Relaxed crystal structures

Ga2CrO5 (P63/mmc), relaxed in r2SCAN+U:
{"group": "P6_3/mmc", "cell": {"a": 2.958, "c": 22.912}, "sites": [["Ga", "4f", "1/3", "2/3", 0.6879], ["Cr", "2a", 0, 0, 0], ["O", "2c", "1/3", "2/3", 0.25], ["O", "4e", 0, 0, 0.156], ["O", "4f", "1/3", "2/3", 0.5392]]}

Ga2CrO5 (P2/m), relaxed in r2SCAN+U:
{"group": "P2/m", "cell": {"a": 11.358, "b": 2.991, "c": 10.164, "beta": 100.5}, "sites": [["Cr", "1a", 0, 0, 0], ["Cr", "2n", 0.0814, 0.5, 0.3092], ["Cr", "1d", 0.5, 0, 0], ["Ga", "2m", 0.1717, 0, 0.6126], ["Ga", "2n", 0.415, 0.5, 0.6987], ["Ga", "2m", 0.347, 0, 0.3882], ["Ga", "2n", 0.2378, 0.5, 0.9205], ["O", "2m", 0.3464, 0, 0.5726], ["O", "2n", 0.2416, 0.5, 0.7376], ["O", "2m", 0.1911, 0, 0.2981], ["O", "2n", 0.1331, 0.5, 0.4935], ["O", "2m", 0.0218, 0, 0.679], ["O", "2m", 0.1632, 0, 0.9648], ["O", "2n", 0.3924, 0.5, 0.011], ["O", "2m", 0.4538, 0, 0.8164], ["O", "2n", 0.4282, 0.5, 0.3544], ["O", "2n", 0.0373, 0.5, 0.1217]]}

Ga2CrO5 (Pnnm), relaxed in r2SCAN+U:
{"group": "Pnnm", "cell": {"a": 7.945, "b": 8.417, "c": 5.948}, "sites": [["Ga", "4e", 0, 0, 0.2587], ["Ga", "4g", 0.37, 0.1421, 0.5], ["Cr", "4g", 0.2226, 0.2372, 0], ["O", "4g", 0.4599, 0.3558, 0.5], ["O", "4g", 0.4222, 0.3602, 0], ["O", "4g", 0.1031, 0.4076, 0], ["O", "8h", 0.2308, 0.1241, 0.251]]}

Ga2CrO5 (C2/c), relaxed in r2SCAN+U:
{"group": "C2/c", "cell": {"a": 9.816, "b": 5.011, "c": 6.831, "beta": 111}, "sites": [["Cr", "4a", 0, 0, 0], ["Ga", "8f", 0.1339, 0.4899, 0.222], ["O", "8f", 0.1823, 0.1451, 0.1452], ["O", "8f", 0.0849, 0.662, 0.9505], ["O", "4e", 0, 0.813, 0.25]]}

Ga2CrO5 (P-1), relaxed in r2SCAN+U:
{"group": "P-1", "cell": {"a": 7.568, "b": 8.274, "c": 5.827, "alpha": 90.94, "beta": 103.4, "gamma": 105.81}, "sites": [["Ga", "2i", 0.3269, 0.7012, 0.4429], ["Cr", "2i", 0.3031, 0.6957, 0.9398], ["Ga", "2i", 0.1146, 0.3852, 0.6054], ["Cr", "2i", 0.1132, 0.9054, 0.1434], ["Ga", "2i", 0.2857, 0.0661, 0.6975], ["Ga", "2i", 0.2995, 0.3329, 0.1738], ["O", "2i", 0.1016, 0.1363, 0.1176], ["O", "2i", 0.1326, 0.6801, 0.1414], ["O", "2i", 0.2742, 0.4678, 0.9268], ["O", "2i", 0.2746, 0.9236, 0.9423], ["O", "2i", 0.0867, 0.1592, 0.6698], ["O", "2i", 0.1226, 0.6333, 0.6205], ["O", "2i", 0.2944, 0.4556, 0.4303], ["O", "2i", 0.2845, 0.9387, 0.4343], ["O", "2i", 0.5133, 0.2557, 0.2376], ["O", "2i", 0.5033, 0.2453, 0.7626]]}

Ga2CrO5 (C2/m), relaxed in r2SCAN+U:
{"group": "C2/m", "cell": {"a": 12.329, "b": 3.009, "c": 9.995, "beta": 89.4}, "sites": [["Ga", "4i", 0.321, 0, 0.104], ["Ga", "4i", 0.0558, 0, 0.1688], ["Cr", "4i", 0.7171, 0, 0.3802], ["O", "4i", 0.1632, 0, 0.033], ["O", "4i", 0.1248, 0, 0.3302], ["O", "4i", 0.7884, 0, 0.2169], ["O", "4i", 0.4746, 0, 0.1466], ["O", "4i", 0.6931, 0, 0.5622]]}

Ga2CrO5 (C2/m), relaxed in r2SCAN+U:
{"group": "C2/m", "cell": {"a": 89.105, "b": 3.006, "c": 6.026, "beta": 88.39}, "sites": [["Cr", "2a", 0, 0, 0], ["Cr", "2d", 0, 0.5, 0.5], ["Cr", "4i", 0.5343, 0, 0.9853], ["Cr", "4i", 0.0354, 0, 0.4848], ["Cr", "4i", 0.0684, 0, 0.9704], ["Cr", "4i", 0.5707, 0, 0.4697], ["Ga", "4i", 0.6315, 0, 0.6921], ["Ga", "4i", 0.1064, 0, 0.4436], ["Ga", "4i", 0.6012, 0, 0.9598], ["Ga", "4i", 0.1389, 0, 0.1807], ["Ga", "4i", 0.1967, 0, 0.4149], ["Ga", "4i", 0.6724, 0, 0.1543], ["Ga", "4i", 0.1648, 0, 0.6729], ["Ga", "4i", 0.7045, 0, 0.8973], ["Ga", "4i", 0.2378, 0, 0.8694], ["Ga", "4i", 0.7301, 0, 0.3876], ["O", "4i", 0.5, 0, 0.196], ["O", "4i", 0.0209, 0, 0.9908], ["O", "4i", 0.0138, 0, 0.4944], ["O", "4i", 0.535, 0, 0.2888], ["O", "4i", 0.5351, 0, 0.6812], ["O", "4i", 0.048, 0, 0.98], ["O", "4i", 0.0566, 0, 0.475], ["O", "4i", 0.5692, 0, 0.1665], ["O", "4i", 0.569, 0, 0.7738], ["O", "4i", 0.0897, 0, 0.9585], ["O", "4i", 0.0845, 0, 0.4648], ["O", "4i", 0.6091, 0, 0.6697], ["O", "4i", 0.1296, 0, 0.4654], ["O", "4i", 0.1296, 0, 0.9081], ["O", "4i", 0.609, 0, 0.2386], ["O", "4i", 0.653, 0, 0.6733], ["O", "4i", 0.6508, 0, 0.1805], ["O", "4i", 0.1743, 0, 0.39], ["O", "4i", 0.6948, 0, 0.1797], ["O", "4i", 0.6954, 0, 0.6238], ["O", "4i", 0.1738, 0, 0.9462], ["O", "4i", 0.2183, 0, 0.3862], ["O", "4i", 0.2163, 0, 0.8987], ["O", "4i", 0.7398, 0, 0.1056], ["O", "4i", 0.7391, 0, 0.661]]}

Ga2CrO5 (Cc), relaxed in r2SCAN+U:
{"group": "Cc", "cell": {"a": 9.385, "b": 24.174, "c": 5.34, "beta": 129.32}, "sites": [["Cr", "4a", 0, 0.0452, 0.5], ["Cr", "4a", 0.6643, 0.0434, 0.8442], ["Cr", "4a", 0.3289, 0.0456, 0.1644], ["Ga", "4a", 0.0097, 0.1418, 0.9827], ["Ga", "4a", 0.7991, 0.1513, 0.1899], ["Ga", "4a", 0.5142, 0.1489, 0.4731], ["Ga", "4a", 0.3106, 0.1454, 0.6976], ["Ga", "4a", 0.0149, 0.249, 0.4902], ["Ga", "4a", 0.8036, 0.2505, 0.7011], ["O", "4a", 0.9058, 0.0138, 0.0941], ["O", "4a", 0.57, 0.0134, 0.4338], ["O", "4a", 0.2385, 0.0133, 0.7609], ["O", "4a", 0.7633, 0.0773, 0.2487], ["O", "4a", 0.4296, 0.0822, 0.5737], ["O", "4a", 0.0902, 0.0779, 0.8971], ["O", "4a", 0.0719, 0.1129, 0.3995], ["O", "4a", 0.7523, 0.115, 0.7886], ["O", "4a", 0.4141, 0.1087, 0.0893], ["O", "4a", 0.5566, 0.1798, 0.889], ["O", "4a", 0.2553, 0.1773, 0.2875], ["O", "4a", 0.9068, 0.1859, 0.5954], ["O", "4a", 0.9085, 0.209, 0.0944], ["O", "4a", 0.258, 0.2185, 0.7915], ["O", "4a", 0.5605, 0.2204, 0.3961]]}

Ga2CrO5 (C2/m), relaxed in r2SCAN+U:
{"group": "C2/m", "cell": {"a": 17.491, "b": 2.983, "c": 6.162, "beta": 78.99}, "sites": [["Cr", "2a", 0, 0, 0], ["Cr", "2d", 0, 0.5, 0.5], ["Ga", "4i", 0.1835, 0, 0.413], ["Ga", "4i", 0.6712, 0, 0.924], ["O", "4i", 0.4948, 0, 0.199], ["O", "4i", 0.1094, 0, 0.9691], ["O", "4i", 0.0725, 0, 0.4518], ["O", "4i", 0.6941, 0, 0.6127], ["O", "4i", 0.7118, 0, 0.1849]]}

Ga2CrO5 (P2/m), relaxed in r2SCAN+U:
{"group": "P2/m", "cell": {"a": 22.645, "b": 2.995, "c": 10.152, "beta": 99.92}, "sites": [["Cr", "1a", 0, 0, 0], ["Cr", "2n", 0.0407, 0.5, 0.3136], ["Cr", "2m", 0.0867, 0, 0.6208], ["Cr", "2n", 0.2933, 0.5, 0.3116], ["Cr", "1d", 0.5, 0, 0], ["Ga", "2n", 0.1284, 0.5, 0.9259], ["Ga", "2m", 0.2497, 0, 0.0117], ["Ga", "2n", 0.2179, 0.5, 0.7025], ["Ga", "2m", 0.1614, 0, 0.235], ["Ga", "2n", 0.4567, 0.5, 0.6998], ["Ga", "2m", 0.3362, 0, 0.612], ["Ga", "2n", 0.3683, 0.5, 0.9225], ["Ga", "2m", 0.4249, 0, 0.3896], ["O", "2n", 0.216, 0.5, 0.8861], ["O", "2m", 0.163, 0, 0.0513], ["O", "2n", 0.1409, 0.5, 0.6086], ["O", "2m", 0.1107, 0, 0.8061], ["O", "2n", 0.0522, 0.5, 0.987], ["O", "2n", 0.123, 0.5, 0.2769], ["O", "2m", 0.239, 0, 0.3239], ["O", "2n", 0.2695, 0.5, 0.1289], ["O", "2m", 0.2583, 0, 0.668], ["O", "2m", 0.0622, 0, 0.4348], ["O", "2m", 0.023, 0, 0.1913], ["O", "2n", 0.035, 0.5, 0.6394], ["O", "2n", 0.3698, 0.5, 0.7382], ["O", "2m", 0.4231, 0, 0.5737], ["O", "2n", 0.4455, 0.5, 0.0127], ["O", "2m", 0.4761, 0, 0.8172], ["O", "2m", 0.3478, 0, 0.2993], ["O", "2n", 0.3168, 0.5, 0.4947], ["O", "2m", 0.3276, 0, 0.9556], ["O", "2n", 0.4656, 0.5, 0.3561]]}

Ga2CrO5 (P2/m), relaxed in r2SCAN+U:
{"group": "P2/m", "cell": {"a": 14.492, "b": 2.997, "c": 15.792, "beta": 105.66}, "sites": [["Cr", "1a", 0, 0, 0], ["Cr", "2n", 0.0573, 0.5, 0.2038], ["Cr", "2m", 0.0892, 0, 0.4058], ["Cr", "2n", 0.1277, 0.5, 0.6074], ["Cr", "1g", 0.5, 0, 0.5], ["Ga", "2m", 0.1615, 0, 0.806], ["Ga", "2n", 0.3482, 0.5, 0.905], ["Ga", "2m", 0.332, 0, 0.7058], ["Ga", "2n", 0.201, 0.5, 0.0089], ["Ga", "2m", 0.2771, 0, 0.2031], ["Ga", "2n", 0.465, 0.5, 0.3009], ["Ga", "2n", 0.2947, 0.5, 0.4028], ["Ga", "2m", 0.4479, 0, 0.1004], ["O", "2m", 0.312, 0, 0.8185], ["O", "2n", 0.2075, 0.5, 0.8939], ["O", "2m", 0.2176, 0, 0.6199], ["O", "2n", 0.1502, 0.5, 0.7286], ["O", "2m", 0.0287, 0, 0.8049], ["O", "2n", 0.4014, 0.5, 0.7003], ["O", "2m", 0.1275, 0, 0.0033], ["O", "2n", 0.2721, 0.5, 0.1225], ["O", "2m", 0.3563, 0, 0.9924], ["O", "2n", 0.4792, 0.5, 0.902], ["O", "2n", 0.3181, 0.5, 0.291], ["O", "2m", 0.4255, 0, 0.2113], ["O", "2n", 0.4105, 0.5, 0.4865], ["O", "2m", 0.4816, 0, 0.3795], ["O", "2m", 0.1442, 0, 0.2077], ["O", "2m", 0.2278, 0, 0.4135], ["O", "2n", 0.0238, 0.5, 0.0792], ["O", "2n", 0.0768, 0.5, 0.3256], ["O", "2n", 0.109, 0.5, 0.4861], ["O", "2m", 0.0413, 0, 0.599]]}

Ga2CrO5 (P2/m), relaxed in r2SCAN+U+rVV10:
{"group": "P2/m", "cell": {"a": 22.577, "b": 2.991, "c": 10.101, "beta": 99.7}, "sites": [["Cr", "1a", 0, 0, 0], ["Cr", "2n", 0.0404, 0.5, 0.3133], ["Cr", "2m", 0.0869, 0, 0.6199], ["Cr", "2n", 0.2932, 0.5, 0.3114], ["Cr", "1d", 0.5, 0, 0], ["Ga", "2n", 0.1284, 0.5, 0.9257], ["Ga", "2m", 0.2493, 0, 0.0111], ["Ga", "2n", 0.2178, 0.5, 0.7011], ["Ga", "2m", 0.1616, 0, 0.2359], ["Ga", "2n", 0.4564, 0.5, 0.6994], ["Ga", "2m", 0.3365, 0, 0.6121], ["Ga", "2n", 0.3685, 0.5, 0.9237], ["Ga", "2m", 0.4247, 0, 0.3882], ["O", "2n", 0.2159, 0.5, 0.8852], ["O", "2m", 0.1628, 0, 0.0514], ["O", "2n", 0.1411, 0.5, 0.6061], ["O", "2m", 0.111, 0, 0.8054], ["O", "2n", 0.0522, 0.5, 0.987], ["O", "2n", 0.1227, 0.5, 0.2773], ["O", "2m", 0.239, 0, 0.3258], ["O", "2n", 0.2687, 0.5, 0.1288], ["O", "2m", 0.2585, 0, 0.6671], ["O", "2m", 0.0619, 0, 0.4343], ["O", "2m", 0.0227, 0, 0.191], ["O", "2n", 0.0353, 0.5, 0.6394], ["O", "2n", 0.3697, 0.5, 0.7386], ["O", "2m", 0.4232, 0, 0.5731], ["O", "2n", 0.4455, 0.5, 0.0147], ["O", "2m", 0.4755, 0, 0.8173], ["O", "2m", 0.3477, 0, 0.2969], ["O", "2n", 0.3175, 0.5, 0.4944], ["O", "2m", 0.3274, 0, 0.9561], ["O", "2n", 0.4656, 0.5, 0.3553]]}

Ga2CrO5 (C2/m), relaxed in r2SCAN+U+rVV10:
{"group": "C2/m", "cell": {"a": 88.622, "b": 3, "c": 6.02, "beta": 88.32}, "sites": [["Cr", "2a", 0, 0, 0], ["Cr", "2d", 0, 0.5, 0.5], ["Cr", "4i", 0.5344, 0, 0.9851], ["Cr", "4i", 0.0355, 0, 0.4847], ["Cr", "4i", 0.0686, 0, 0.9702], ["Cr", "4i", 0.5708, 0, 0.4694], ["Ga", "4i", 0.6317, 0, 0.6919], ["Ga", "4i", 0.1066, 0, 0.4439], ["Ga", "4i", 0.6016, 0, 0.9603], ["Ga", "4i", 0.1388, 0, 0.1804], ["Ga", "4i", 0.1968, 0, 0.4147], ["Ga", "4i", 0.6724, 0, 0.155], ["Ga", "4i", 0.1651, 0, 0.6738], ["Ga", "4i", 0.7043, 0, 0.897], ["Ga", "4i", 0.2378, 0, 0.8698], ["Ga", "4i", 0.7302, 0, 0.3881], ["O", "4i", 0.5, 0, 0.1961], ["O", "4i", 0.0209, 0, 0.9909], ["O", "4i", 0.0139, 0, 0.4941], ["O", "4i", 0.5351, 0, 0.2886], ["O", "4i", 0.5352, 0, 0.6811], ["O", "4i", 0.0482, 0, 0.9793], ["O", "4i", 0.0567, 0, 0.4753], ["O", "4i", 0.5693, 0, 0.1664], ["O", "4i", 0.5693, 0, 0.7735], ["O", "4i", 0.09, 0, 0.9603], ["O", "4i", 0.0847, 0, 0.4636], ["O", "4i", 0.6092, 0, 0.6686], ["O", "4i", 0.1299, 0, 0.4668], ["O", "4i", 0.1294, 0, 0.9086], ["O", "4i", 0.6095, 0, 0.2384], ["O", "4i", 0.6532, 0, 0.6757], ["O", "4i", 0.6508, 0, 0.1788], ["O", "4i", 0.1743, 0, 0.389], ["O", "4i", 0.6949, 0, 0.1812], ["O", "4i", 0.6952, 0, 0.6242], ["O", "4i", 0.1742, 0, 0.9464], ["O", "4i", 0.2184, 0, 0.3881], ["O", "4i", 0.2162, 0, 0.8971], ["O", "4i", 0.7397, 0, 0.1044], ["O", "4i", 0.7394, 0, 0.6609]]}

Ga2CrO5 (C2/m), relaxed in r2SCAN+U:
{"group": "C2/m", "cell": {"a": 12.638, "b": 2.985, "c": 18.463, "beta": 104.2}, "sites": [["Ga", "4i", 0.0865, 0, 0.247], ["Ga", "4i", 0.1355, 0, 0.0659], ["Ga", "4i", 0.1893, 0, 0.7843], ["Ga", "4i", 0.4113, 0, 0.0984], ["Cr", "4i", 0.1574, 0, 0.5112], ["Cr", "4i", 0.4694, 0, 0.3692], ["O", "4i", 0.0415, 0, 0.334], ["O", "4i", 0.0483, 0, 0.8252], ["O", "4i", 0.0945, 0, 0.5912], ["O", "4i", 0.1394, 0, 0.9673], ["O", "4i", 0.2511, 0, 0.4465], ["O", "4i", 0.2697, 0, 0.1371], ["O", "4i", 0.3344, 0, 0.7615], ["O", "4i", 0.3616, 0, 0.2791], ["O", "4i", 0.4243, 0, 0.5398], ["O", "4i", 0.4396, 0, 0.9175]]}
